Relaxed structures from a DFT study of these cases:
- a 2-atom Ir cluster on TiN(111), with a full layer of NH in the places of the next N
- a single Ir adatom on TiN(111), with a full layer of NH in the places of the next N
- a 3-atom Ir cluster on TiN(111), with a full layer of NH in the places of the next N
- a 4-atom Ir cluster on TiN(111), with a full layer of NH in the places of the next N
- a 5-atom Ir cluster on TiN(111), with a full layer of NH in the places of the next N
- a 6-atom Ir cluster on TiN(111), with a full layer of NH in the places of the next N

They can include metastable forms and reference structures, such as a clean host or a free molecule. Learned potentials proposed many of the starting structures, and made any amorphous part.

A slab (H12Ir5N48O12Ti48, net moment 1.9 μB), relaxed in r2SCAN+rVV10 with the first 48 atoms held:
125
Lattice="10.3475 0 0 -5.1737 8.9612 0 0 0 28.9" pbc="T T F"
O 1.725 0 2
O 6.898 0 2
O -0.862 1.494 2
O 4.311 1.494 2
O 1.725 2.987 2
O 6.898 2.987 2
O -0.862 4.481 2
O 4.311 4.481 2
O -3.449 5.974 2
O 1.725 5.974 2
O -0.862 7.468 2
O 4.311 7.468 2
Ti 3.449 0 2.95
Ti 8.623 0 2.95
Ti 0.862 1.494 2.95
Ti 6.036 1.494 2.95
Ti -1.725 2.987 2.95
Ti 3.449 2.987 2.95
Ti 0.862 4.481 2.95
Ti 6.036 4.481 2.95
Ti -1.725 5.974 2.95
Ti 3.449 5.974 2.95
Ti -4.312 7.468 2.95
Ti 0.862 7.468 2.95
N 0 0 4.17
N 5.174 0 4.17
N 2.587 1.494 4.17
N 7.761 1.494 4.17
N 0 2.987 4.17
N 5.174 2.987 4.17
N -2.587 4.481 4.17
N 2.587 4.481 4.17
N 0 5.974 4.17
N 5.174 5.974 4.17
N -2.587 7.468 4.17
N 2.587 7.468 4.17
Ti 1.725 0 5.389
Ti 6.898 0 5.389
Ti -0.862 1.494 5.389
Ti 4.311 1.494 5.389
Ti 1.725 2.987 5.389
Ti 6.898 2.987 5.389
Ti -0.862 4.481 5.389
Ti 4.311 4.481 5.389
Ti -3.449 5.974 5.389
Ti 1.725 5.974 5.389
Ti -0.862 7.468 5.389
Ti 4.311 7.468 5.389
N 3.45 0 6.606
N 8.623 0.001 6.606
N 0.86 1.493 6.606
N 6.038 1.497 6.608
N -1.725 2.987 6.606
N 3.451 2.988 6.606
N 0.859 4.481 6.605
N 6.039 4.48 6.609
N -1.726 5.973 6.608
N 3.451 5.974 6.606
N -4.309 7.464 6.605
N 0.862 7.47 6.604
Ti 5.177 0.006 7.818
Ti 2.583 1.496 7.817
Ti 7.767 1.498 7.819
Ti -0.005 2.987 7.82
Ti 5.165 2.989 7.819
Ti -2.578 4.474 7.825
Ti 2.58 4.479 7.807
Ti 0.004 5.984 7.805
Ti 5.176 5.97 7.824
Ti -2.587 7.466 7.824
Ti 2.586 7.467 7.822
Ti -5.165 8.95 7.807
N 1.723 0.004 9.047
N -0.869 1.511 9.039
N 4.313 1.494 9.044
N 1.73 2.987 9.034
N 6.906 2.986 9.037
N -0.866 4.467 9.044
N 4.315 4.48 9.048
N -3.449 5.975 9.045
N 1.728 5.973 9.037
N -0.866 7.461 9.043
N 4.313 7.47 9.043
N 1.72 8.958 9.032
Ti 0.864 4.483 10.243
Ti 3.445 0.005 10.293
Ti 0.857 1.494 10.265
Ti 6.032 1.485 10.282
Ti 3.464 2.995 10.295
Ti 6.071 4.492 10.3
Ti -1.738 5.97 10.293
Ti 3.449 5.971 10.298
Ti -4.321 7.487 10.295
Ti 0.85 7.46 10.282
Ti 3.44 8.944 10.262
Ti 8.611 2.989 10.401
N 0.007 0.007 11.334
N 7.747 1.447 11.312
N 2.582 1.502 11.34
N 5.171 2.992 11.335
N 2.582 4.479 11.342
N 0.014 5.977 11.326
N 5.164 5.987 11.341
N -2.59 7.481 11.344
N 2.578 7.457 11.337
N -0.011 8.947 11.34
N 0.036 3.001 11.364
N 7.72 4.537 11.367
H 10.254 0.107 12.344
H 5.286 2.963 12.347
H 0.018 5.898 12.345
H 5.234 0.004 12.355
H 2.563 1.502 12.356
H 0.279 2.978 12.369
H 2.515 4.459 12.357
H 5.215 5.963 12.355
H -2.583 7.428 12.359
H 2.572 7.532 12.354
Ir -1.927 3.973 13.098
Ir 7.797 1.51 13.194
H 7.187 4.638 13.77
Ir -0.072 4.216 14.579
Ir 7.744 0.303 15.223
Ir 8.739 2.534 15.193
H 6.299 0.295 15.813

A slab (H12Ir5N48O12Ti48, net moment 5.6 μB), relaxed in RPBE with the first 48 atoms held:
125
Lattice="10.3475 0 0 -5.1737 8.9612 0 0 0 28.9" pbc="T T F"
O 1.725 0 2
O 6.898 0 2
O -0.862 1.494 2
O 4.311 1.494 2
O 1.725 2.987 2
O 6.898 2.987 2
O -0.862 4.481 2
O 4.311 4.481 2
O -3.449 5.974 2
O 1.725 5.974 2
O -0.862 7.468 2
O 4.311 7.468 2
Ti 3.449 0 2.95
Ti 8.623 0 2.95
Ti 0.862 1.494 2.95
Ti 6.036 1.494 2.95
Ti -1.725 2.987 2.95
Ti 3.449 2.987 2.95
Ti 0.862 4.481 2.95
Ti 6.036 4.481 2.95
Ti -1.725 5.974 2.95
Ti 3.449 5.974 2.95
Ti -4.312 7.468 2.95
Ti 0.862 7.468 2.95
N 0 0 4.17
N 5.174 0 4.17
N 2.587 1.494 4.17
N 7.761 1.494 4.17
N 0 2.987 4.17
N 5.174 2.987 4.17
N -2.587 4.481 4.17
N 2.587 4.481 4.17
N 0 5.974 4.17
N 5.174 5.974 4.17
N -2.587 7.468 4.17
N 2.587 7.468 4.17
Ti 1.725 0 5.389
Ti 6.898 0 5.389
Ti -0.862 1.494 5.389
Ti 4.311 1.494 5.389
Ti 1.725 2.987 5.389
Ti 6.898 2.987 5.389
Ti -0.862 4.481 5.389
Ti 4.311 4.481 5.389
Ti -3.449 5.974 5.389
Ti 1.725 5.974 5.389
Ti -0.862 7.468 5.389
Ti 4.311 7.468 5.389
N 3.45 0 6.639
N 8.621 0 6.637
N 0.863 1.494 6.636
N 6.035 1.493 6.639
N -1.724 2.986 6.638
N 3.45 2.988 6.639
N 0.863 4.481 6.64
N 6.037 4.48 6.639
N -1.724 5.973 6.64
N 3.448 5.975 6.639
N -4.311 7.467 6.636
N 0.86 7.467 6.64
Ti 0 -0.001 7.864
Ti 5.173 0 7.879
Ti 2.589 1.498 7.872
Ti 7.757 1.494 7.876
Ti 0.001 2.987 7.873
Ti 5.175 2.989 7.878
Ti -2.582 4.473 7.877
Ti 2.59 4.483 7.88
Ti 0.001 5.972 7.882
Ti 5.175 5.975 7.87
Ti -2.587 7.465 7.87
Ti 2.581 7.468 7.875
N 6.899 0 9.122
N -0.862 1.496 9.111
N 4.311 1.492 9.122
N 1.724 2.987 9.118
N 6.899 2.987 9.124
N -0.864 4.483 9.125
N 4.31 4.479 9.12
N -3.45 5.976 9.114
N 1.725 5.974 9.126
N -0.861 7.469 9.121
N 4.315 7.466 9.111
N -3.449 8.959 9.108
Ti 8.633 0.002 10.368
Ti 0.862 1.488 10.367
Ti 6.043 1.494 10.39
Ti -1.727 2.998 10.39
Ti 3.442 2.97 10.391
Ti 0.858 4.477 10.387
Ti 6.026 4.486 10.374
Ti -1.731 5.991 10.389
Ti 3.451 5.969 10.383
Ti -4.317 7.476 10.388
Ti 0.878 7.469 10.394
Ti -1.727 8.957 10.384
N -0.001 0.002 11.443
N 5.177 0.001 11.467
N 2.583 1.488 11.46
N 7.767 1.495 11.465
N -0.002 2.983 11.464
N 5.173 2.987 11.466
N 2.586 4.476 11.466
N 7.756 4.487 11.464
N 0.001 5.975 11.467
N 5.173 5.973 11.461
N -2.589 7.469 11.456
N 2.594 7.468 11.464
H -0.001 0.053 12.496
H 2.529 1.428 12.5
H 7.828 1.444 12.485
H 0.029 2.891 12.484
H 5.166 3.01 12.487
H 2.601 4.475 12.488
H 7.72 4.535 12.485
H -0.017 5.986 12.489
H 5.207 6.014 12.492
H -2.693 7.501 12.507
H 2.696 7.492 12.488
H -0.047 8.958 12.488
Ir 0.017 0.4 14.806
Ir -3.292 7.737 14.783
Ir 2.298 1.127 15.107
Ir 5.526 6.052 15.283
Ir 3.729 7.621 15.309

A slab (H12Ir5N48O12Ti48, net moment 5 μB), relaxed in PBEsol with the first 48 atoms held:
125
Lattice="10.3475 0 0 -5.1737 8.9612 0 0 0 28.9" pbc="T T F"
O 1.725 0 2
O 6.898 0 2
O -0.862 1.494 2
O 4.311 1.494 2
O 1.725 2.987 2
O 6.898 2.987 2
O -0.862 4.481 2
O 4.311 4.481 2
O -3.449 5.974 2
O 1.725 5.974 2
O -0.862 7.468 2
O 4.311 7.468 2
Ti 3.449 0 2.95
Ti 8.623 0 2.95
Ti 0.862 1.494 2.95
Ti 6.036 1.494 2.95
Ti -1.725 2.987 2.95
Ti 3.449 2.987 2.95
Ti 0.862 4.481 2.95
Ti 6.036 4.481 2.95
Ti -1.725 5.974 2.95
Ti 3.449 5.974 2.95
Ti -4.312 7.468 2.95
Ti 0.862 7.468 2.95
N 0 0 4.17
N 5.174 0 4.17
N 2.587 1.494 4.17
N 7.761 1.494 4.17
N 0 2.987 4.17
N 5.174 2.987 4.17
N -2.587 4.481 4.17
N 2.587 4.481 4.17
N 0 5.974 4.17
N 5.174 5.974 4.17
N -2.587 7.468 4.17
N 2.587 7.468 4.17
Ti 1.725 0 5.389
Ti 6.898 0 5.389
Ti -0.862 1.494 5.389
Ti 4.311 1.494 5.389
Ti 1.725 2.987 5.389
Ti 6.898 2.987 5.389
Ti -0.862 4.481 5.389
Ti 4.311 4.481 5.389
Ti -3.449 5.974 5.389
Ti 1.725 5.974 5.389
Ti -0.862 7.468 5.389
Ti 4.311 7.468 5.389
N 3.45 0 6.593
N 0.865 1.496 6.587
N 6.033 1.493 6.592
N -1.724 2.987 6.59
N 3.452 2.991 6.592
N 0.864 4.483 6.592
N 6.039 4.479 6.594
N -1.724 5.972 6.595
N 3.448 5.974 6.591
N -4.31 7.466 6.588
N 0.858 7.467 6.594
N 3.446 8.96 6.588
Ti 0.001 0.002 7.768
Ti 5.172 0 7.802
Ti 2.593 1.503 7.783
Ti 7.755 1.496 7.787
Ti 0.001 2.991 7.786
Ti 5.176 2.986 7.8
Ti -2.58 4.471 7.801
Ti 2.589 4.483 7.8
Ti 0 5.97 7.804
Ti 5.177 5.974 7.782
Ti -2.588 7.465 7.786
Ti 2.579 7.466 7.788
N 6.897 0.001 9.01
N -0.863 1.498 8.987
N 4.312 1.491 9.018
N 1.724 2.989 9.007
N 6.898 2.989 9.019
N -0.864 4.485 9.023
N 4.307 4.478 9.012
N -3.449 5.977 9.006
N 1.726 5.973 9.021
N -0.861 7.471 9.018
N 4.318 7.463 8.991
N -3.448 8.955 8.988
Ti 0.866 1.483 10.208
Ti 6.018 4.495 10.245
Ti 3.456 8.959 10.205
Ti 3.448 0.004 10.261
Ti 6.054 1.498 10.256
Ti -1.725 2.998 10.256
Ti 3.435 2.957 10.263
Ti 0.852 4.469 10.256
Ti -1.736 6.003 10.268
Ti 3.444 5.967 10.254
Ti 0.892 7.47 10.269
Ti 6.017 7.471 10.259
N -0.004 0.006 11.238
N 5.183 0.003 11.306
N 2.575 1.483 11.287
N 7.778 1.491 11.298
N -0.003 2.971 11.299
N 5.174 2.989 11.303
N 2.585 4.472 11.307
N 7.754 4.489 11.3
N 0.001 5.975 11.304
N 5.17 5.976 11.285
N -2.592 7.475 11.29
N 2.602 7.474 11.29
H -0.059 0.137 12.313
H 7.914 1.374 12.317
H 0.052 2.778 12.317
H 5.167 3.015 12.328
H 2.607 4.478 12.333
H 7.717 4.527 12.325
H -0.007 5.985 12.329
H -2.824 7.584 12.346
H 2.804 7.58 12.345
H -0.035 8.96 12.331
H 2.406 1.423 12.375
H 5.178 6.052 12.371
Ir -0.243 0.61 14.283
Ir -3.609 7.935 14.313
Ir 2.036 1.311 14.418
Ir 5.16 6.271 14.473
Ir 3.41 7.85 14.455

A slab (H12Ir5N48O12Ti48, net moment 4.9 μB), relaxed in RPBE with the first 48 atoms held:
125
Lattice="10.3475 0 0 -5.1737 8.9612 0 0 0 28.9" pbc="T T F"
O 1.725 0 2
O 6.898 0 2
O -0.862 1.494 2
O 4.311 1.494 2
O 1.725 2.987 2
O 6.898 2.987 2
O -0.862 4.481 2
O 4.311 4.481 2
O -3.449 5.974 2
O 1.725 5.974 2
O -0.862 7.468 2
O 4.311 7.468 2
Ti 3.449 0 2.95
Ti 8.623 0 2.95
Ti 0.862 1.494 2.95
Ti 6.036 1.494 2.95
Ti -1.725 2.987 2.95
Ti 3.449 2.987 2.95
Ti 0.862 4.481 2.95
Ti 6.036 4.481 2.95
Ti -1.725 5.974 2.95
Ti 3.449 5.974 2.95
Ti -4.312 7.468 2.95
Ti 0.862 7.468 2.95
N 0 0 4.17
N 5.174 0 4.17
N 2.587 1.494 4.17
N 7.761 1.494 4.17
N 0 2.987 4.17
N 5.174 2.987 4.17
N -2.587 4.481 4.17
N 2.587 4.481 4.17
N 0 5.974 4.17
N 5.174 5.974 4.17
N -2.587 7.468 4.17
N 2.587 7.468 4.17
Ti 1.725 0 5.389
Ti 6.898 0 5.389
Ti -0.862 1.494 5.389
Ti 4.311 1.494 5.389
Ti 1.725 2.987 5.389
Ti 6.898 2.987 5.389
Ti -0.862 4.481 5.389
Ti 4.311 4.481 5.389
Ti -3.449 5.974 5.389
Ti 1.725 5.974 5.389
Ti -0.862 7.468 5.389
Ti 4.311 7.468 5.389
N 3.451 0.001 6.635
N 0.86 1.496 6.636
N 6.035 1.492 6.635
N -1.722 2.987 6.636
N 3.447 2.992 6.641
N 0.864 4.483 6.648
N 6.036 4.483 6.635
N -1.719 5.974 6.641
N 3.447 5.974 6.647
N 0.863 7.466 6.647
N 6.035 7.466 6.635
N 3.447 8.958 6.64
Ti 5.163 0.017 7.881
Ti 2.58 1.491 7.864
Ti 7.756 1.498 7.865
Ti -0.008 2.974 7.887
Ti 5.182 2.991 7.863
Ti 2.582 4.489 7.905
Ti 7.762 4.473 7.864
Ti 0.009 5.974 7.905
Ti 5.194 5.974 7.881
Ti -2.588 7.477 7.863
Ti 2.583 7.461 7.898
Ti -5.168 8.959 7.865
N 1.723 0.001 9.116
N 4.306 1.505 9.116
N 9.479 1.484 9.119
N 1.71 2.998 9.127
N 6.9 2.986 9.116
N -0.845 4.473 9.126
N 4.312 4.496 9.118
N -3.437 5.975 9.116
N -0.85 7.476 9.118
N 4.312 7.452 9.118
N 1.711 8.954 9.118
N 1.724 5.973 9.177
Ti 8.645 0.038 10.312
Ti 3.475 2.942 10.306
Ti -1.776 5.974 10.306
Ti 0.879 1.502 10.376
Ti 6.053 1.482 10.374
Ti -1.726 3.006 10.376
Ti 6.016 4.473 10.368
Ti 3.457 5.979 10.432
Ti 0.862 7.476 10.432
Ti 6.018 7.476 10.374
Ti -1.721 8.939 10.368
Ti 0.859 4.474 10.458
N -0.003 0.005 11.458
N 5.169 0.009 11.477
N 2.594 1.494 11.458
N 7.766 1.494 11.458
N -0.004 2.98 11.489
N 5.171 2.984 11.458
N -2.59 4.487 11.458
N 5.184 5.975 11.477
N -2.588 7.463 11.458
N 2.624 4.445 11.566
N -0.049 5.988 11.566
N 2.61 7.508 11.55
H 2.981 3.863 12.332
H -0.732 6.006 12.332
H 2.918 8.041 12.385
H 10.321 0.018 12.48
H 2.619 1.452 12.478
H 7.789 1.48 12.48
H 0.015 3.014 12.514
H 5.198 2.951 12.479
H 7.708 4.488 12.478
H 5.109 5.957 12.504
H -2.63 7.471 12.479
H 0.017 8.897 12.504
Ir 1.713 5.953 12.734
Ir 3.387 5.604 14.746
Ir 0.572 7.227 14.747
Ir 1.087 4.868 14.911
Ir 2.824 7.88 15.046

A slab (H12Ir5N48O12Ti48, net moment 4.3 μB), relaxed in PBEsol with the first 48 atoms held:
125
Lattice="10.3475 0 0 -5.1737 8.9612 0 0 0 28.9" pbc="T T F"
O 1.725 0 2
O 6.898 0 2
O -0.862 1.494 2
O 4.311 1.494 2
O 1.725 2.987 2
O 6.898 2.987 2
O -0.862 4.481 2
O 4.311 4.481 2
O -3.449 5.974 2
O 1.725 5.974 2
O -0.862 7.468 2
O 4.311 7.468 2
Ti 3.449 0 2.95
Ti 8.623 0 2.95
Ti 0.862 1.494 2.95
Ti 6.036 1.494 2.95
Ti -1.725 2.987 2.95
Ti 3.449 2.987 2.95
Ti 0.862 4.481 2.95
Ti 6.036 4.481 2.95
Ti -1.725 5.974 2.95
Ti 3.449 5.974 2.95
Ti -4.312 7.468 2.95
Ti 0.862 7.468 2.95
N 0 0 4.17
N 5.174 0 4.17
N 2.587 1.494 4.17
N 7.761 1.494 4.17
N 0 2.987 4.17
N 5.174 2.987 4.17
N -2.587 4.481 4.17
N 2.587 4.481 4.17
N 0 5.974 4.17
N 5.174 5.974 4.17
N -2.587 7.468 4.17
N 2.587 7.468 4.17
Ti 1.725 0 5.389
Ti 6.898 0 5.389
Ti -0.862 1.494 5.389
Ti 4.311 1.494 5.389
Ti 1.725 2.987 5.389
Ti 6.898 2.987 5.389
Ti -0.862 4.481 5.389
Ti 4.311 4.481 5.389
Ti -3.449 5.974 5.389
Ti 1.725 5.974 5.389
Ti -0.862 7.468 5.389
Ti 4.311 7.468 5.389
N 3.449 0 6.59
N 0.862 1.498 6.591
N 6.036 1.491 6.589
N -1.721 2.989 6.591
N 3.448 2.989 6.595
N 0.863 4.482 6.6
N 6.036 4.481 6.59
N -1.723 5.974 6.594
N 3.449 5.972 6.598
N 0.861 7.467 6.598
N 6.034 7.466 6.589
N 3.448 8.96 6.593
Ti 0.011 0.001 7.786
Ti 5.161 0.016 7.798
Ti 2.578 1.489 7.792
Ti 7.756 1.503 7.786
Ti -0.004 2.981 7.806
Ti 5.185 2.986 7.788
Ti 2.583 4.483 7.815
Ti 7.761 4.471 7.792
Ti 0.003 5.972 7.814
Ti 5.194 5.971 7.798
Ti -2.593 7.477 7.788
Ti 2.583 7.461 7.801
N 1.722 -0.001 9.016
N 4.306 1.505 9.013
N 9.48 1.484 9.011
N 1.706 2.997 9.023
N 6.899 2.985 9.017
N -0.845 4.47 9.023
N 4.312 4.496 9.007
N -3.437 5.975 9.013
N 1.722 5.97 9.047
N -0.85 7.476 9.006
N 4.318 7.453 8.999
N 1.708 8.96 8.999
Ti 8.637 0.025 10.171
Ti 6.048 1.483 10.249
Ti 3.471 2.95 10.175
Ti 6.016 4.479 10.236
Ti -1.768 5.974 10.175
Ti 6.021 7.473 10.249
Ti -1.716 8.943 10.236
Ti 0.877 1.494 10.251
Ti -1.731 3 10.251
Ti 0.858 4.473 10.315
Ti 3.459 5.988 10.272
Ti 0.869 7.484 10.272
N 5.174 0.004 11.314
N 10.341 0.004 11.294
N 2.595 1.496 11.297
N 7.767 1.491 11.294
N -0.001 2.985 11.331
N 5.165 2.99 11.299
N -2.588 4.489 11.297
N 5.177 5.976 11.314
N -2.58 7.461 11.299
N 2.632 7.547 11.338
N 2.627 4.439 11.393
N -0.056 5.988 11.392
H 2.999 3.893 12.191
H -0.714 6.039 12.191
H 7.812 1.346 12.317
H 2.63 1.446 12.319
H 5.2 2.954 12.323
H 7.698 4.494 12.319
H 4.991 5.937 12.35
H -2.629 7.473 12.323
H 2.939 8.08 12.275
H 0.059 8.784 12.35
H 5.02 8.931 12.317
H 0.015 3.015 12.359
Ir 1.752 6.022 12.399
Ir 3.524 5.862 14.288
Ir 0.725 7.474 14.287
Ir 2.97 8.137 14.334
Ir 1.264 5.173 14.67

A slab (H12Ir6N48O12Ti48, net moment 1.8 μB), relaxed in r2SCAN+rVV10 with the first 48 atoms held:
126
Lattice="10.3475 0 0 -5.1737 8.9612 0 0 0 28.9" pbc="T T F"
O 1.725 0 2
O 6.898 0 2
O -0.862 1.494 2
O 4.311 1.494 2
O 1.725 2.987 2
O 6.898 2.987 2
O -0.862 4.481 2
O 4.311 4.481 2
O -3.449 5.974 2
O 1.725 5.974 2
O -0.862 7.468 2
O 4.311 7.468 2
Ti 3.449 0 2.95
Ti 8.623 0 2.95
Ti 0.862 1.494 2.95
Ti 6.036 1.494 2.95
Ti -1.725 2.987 2.95
Ti 3.449 2.987 2.95
Ti 0.862 4.481 2.95
Ti 6.036 4.481 2.95
Ti -1.725 5.974 2.95
Ti 3.449 5.974 2.95
Ti -4.312 7.468 2.95
Ti 0.862 7.468 2.95
N 0 0 4.17
N 5.174 0 4.17
N 2.587 1.494 4.17
N 7.761 1.494 4.17
N 0 2.987 4.17
N 5.174 2.987 4.17
N -2.587 4.481 4.17
N 2.587 4.481 4.17
N 0 5.974 4.17
N 5.174 5.974 4.17
N -2.587 7.468 4.17
N 2.587 7.468 4.17
Ti 1.725 0 5.389
Ti 6.898 0 5.389
Ti -0.862 1.494 5.389
Ti 4.311 1.494 5.389
Ti 1.725 2.987 5.389
Ti 6.898 2.987 5.389
Ti -0.862 4.481 5.389
Ti 4.311 4.481 5.389
Ti -3.449 5.974 5.389
Ti 1.725 5.974 5.389
Ti -0.862 7.468 5.389
Ti 4.311 7.468 5.389
N 3.449 0 6.605
N 8.623 0.003 6.607
N 0.864 1.491 6.606
N 6.037 1.496 6.606
N -1.725 2.986 6.606
N 3.45 2.985 6.606
N 0.864 4.478 6.603
N 6.034 4.482 6.607
N -1.725 5.973 6.603
N 3.45 5.975 6.606
N 0.863 7.468 6.602
N 6.034 7.468 6.607
Ti 5.179 -0.001 7.806
Ti 10.345 0 7.82
Ti 2.589 1.49 7.817
Ti 7.761 1.498 7.825
Ti 0.001 2.98 7.809
Ti 5.174 2.99 7.818
Ti 2.592 4.475 7.807
Ti 7.758 4.48 7.81
Ti 0.002 5.972 7.799
Ti 5.172 5.977 7.825
Ti -2.59 7.463 7.807
Ti 2.588 7.471 7.809
N 1.724 0.004 9.044
N 6.9 -0.001 9.042
N -0.862 1.492 9.05
N 4.309 1.497 9.042
N 1.726 2.985 9.04
N 6.9 2.986 9.049
N -0.864 4.483 9.027
N 4.313 4.479 9.048
N -3.449 5.973 9.043
N 1.723 5.977 9.026
N -0.861 7.467 9.027
N 4.313 7.466 9.049
Ti 3.448 0.004 10.292
Ti 0.849 1.514 10.307
Ti 6.027 1.479 10.299
Ti -1.72 2.98 10.303
Ti 3.438 3.011 10.31
Ti 0.86 4.487 10.275
Ti 6.047 4.477 10.296
Ti -1.727 5.986 10.282
Ti 3.453 5.969 10.294
Ti -4.293 7.468 10.308
Ti 0.853 7.476 10.286
Ti 3.447 8.95 10.296
N 0.002 0 11.349
N 2.586 1.497 11.349
N 7.757 1.489 11.348
N -0.002 2.996 11.32
N 5.173 2.986 11.349
N -2.578 4.482 11.341
N 2.58 4.489 11.318
N 0.002 5.972 11.311
N 5.178 5.974 11.347
N -2.577 7.469 11.318
N 2.581 7.461 11.339
N -0.004 8.955 11.316
H -0.006 5.97 12.343
H 0.006 0.008 12.367
H 2.596 1.474 12.367
H 7.751 1.483 12.366
H 5.176 2.975 12.366
H 0.025 3.152 12.391
H -2.475 4.549 12.358
H 2.459 4.563 12.391
H 5.163 5.968 12.366
H -2.461 7.44 12.393
H 2.471 7.4 12.357
H -0.012 8.856 12.393
Ir 0.143 3.461 14.443
Ir 2.187 4.645 14.44
Ir -2.202 7.492 14.461
Ir -0.146 8.685 14.458
Ir -1.004 5.489 14.662
Ir 0.998 6.651 14.658

A slab (H12Ir6N48O12Ti48, net moment 1.8 μB), relaxed in r2SCAN+rVV10 with the first 48 atoms held:
126
Lattice="10.3475 0 0 -5.1737 8.9612 0 0 0 28.9" pbc="T T F"
O 1.725 0 2
O 6.898 0 2
O -0.862 1.494 2
O 4.311 1.494 2
O 1.725 2.987 2
O 6.898 2.987 2
O -0.862 4.481 2
O 4.311 4.481 2
O -3.449 5.974 2
O 1.725 5.974 2
O -0.862 7.468 2
O 4.311 7.468 2
Ti 3.449 0 2.95
Ti 8.623 0 2.95
Ti 0.862 1.494 2.95
Ti 6.036 1.494 2.95
Ti -1.725 2.987 2.95
Ti 3.449 2.987 2.95
Ti 0.862 4.481 2.95
Ti 6.036 4.481 2.95
Ti -1.725 5.974 2.95
Ti 3.449 5.974 2.95
Ti -4.312 7.468 2.95
Ti 0.862 7.468 2.95
N 0 0 4.17
N 5.174 0 4.17
N 2.587 1.494 4.17
N 7.761 1.494 4.17
N 0 2.987 4.17
N 5.174 2.987 4.17
N -2.587 4.481 4.17
N 2.587 4.481 4.17
N 0 5.974 4.17
N 5.174 5.974 4.17
N -2.587 7.468 4.17
N 2.587 7.468 4.17
Ti 1.725 0 5.389
Ti 6.898 0 5.389
Ti -0.862 1.494 5.389
Ti 4.311 1.494 5.389
Ti 1.725 2.987 5.389
Ti 6.898 2.987 5.389
Ti -0.862 4.481 5.389
Ti 4.311 4.481 5.389
Ti -3.449 5.974 5.389
Ti 1.725 5.974 5.389
Ti -0.862 7.468 5.389
Ti 4.311 7.468 5.389
N 3.449 0 6.605
N 8.623 0.003 6.607
N 0.864 1.491 6.606
N 6.037 1.496 6.606
N -1.725 2.986 6.606
N 3.45 2.984 6.606
N 0.864 4.478 6.603
N 6.034 4.482 6.607
N -1.725 5.973 6.603
N 3.45 5.974 6.606
N 0.863 7.468 6.602
N 6.034 7.468 6.606
Ti 5.179 -0.001 7.806
Ti 10.345 0 7.819
Ti 2.589 1.49 7.817
Ti 7.761 1.497 7.824
Ti 0.001 2.98 7.809
Ti 5.174 2.99 7.818
Ti 2.593 4.475 7.807
Ti 7.757 4.481 7.811
Ti 0.002 5.972 7.8
Ti 5.171 5.976 7.824
Ti -2.59 7.463 7.807
Ti 2.587 7.471 7.809
N 1.724 0.004 9.043
N -0.862 1.492 9.05
N 4.309 1.497 9.042
N 1.726 2.984 9.041
N 6.9 2.986 9.049
N -0.864 4.483 9.027
N 4.313 4.479 9.048
N -3.449 5.973 9.043
N 1.723 5.977 9.027
N -0.861 7.467 9.027
N 4.313 7.466 9.048
N 1.726 8.96 9.042
Ti 3.449 0.003 10.292
Ti 0.848 1.514 10.309
Ti 6.026 1.48 10.3
Ti -1.72 2.98 10.301
Ti 3.437 3.011 10.31
Ti 0.86 4.487 10.275
Ti 6.046 4.477 10.296
Ti -1.727 5.985 10.284
Ti 3.452 5.969 10.293
Ti -4.292 7.467 10.305
Ti 0.853 7.478 10.287
Ti 3.448 8.95 10.297
N 0.002 -0.001 11.349
N 2.586 1.496 11.349
N 7.757 1.489 11.347
N -0.003 2.997 11.32
N 5.173 2.986 11.349
N -2.578 4.482 11.341
N 2.58 4.489 11.319
N 0.002 5.972 11.311
N 5.178 5.974 11.347
N -2.578 7.468 11.318
N 2.582 7.462 11.339
N -0.004 8.955 11.316
H -0.003 5.972 12.343
H 2.601 1.473 12.367
H 7.754 1.485 12.366
H 5.172 2.978 12.367
H 0.014 3.153 12.389
H -2.477 4.547 12.358
H 2.45 4.562 12.391
H 5.165 5.97 12.366
H -2.466 7.441 12.394
H 2.472 7.4 12.357
H -0.017 8.854 12.396
H -5.166 8.956 12.367
Ir 0.117 3.465 14.445
Ir 2.164 4.641 14.438
Ir -2.214 7.502 14.457
Ir -0.152 8.69 14.452
Ir -1.022 5.497 14.666
Ir 0.985 6.652 14.662
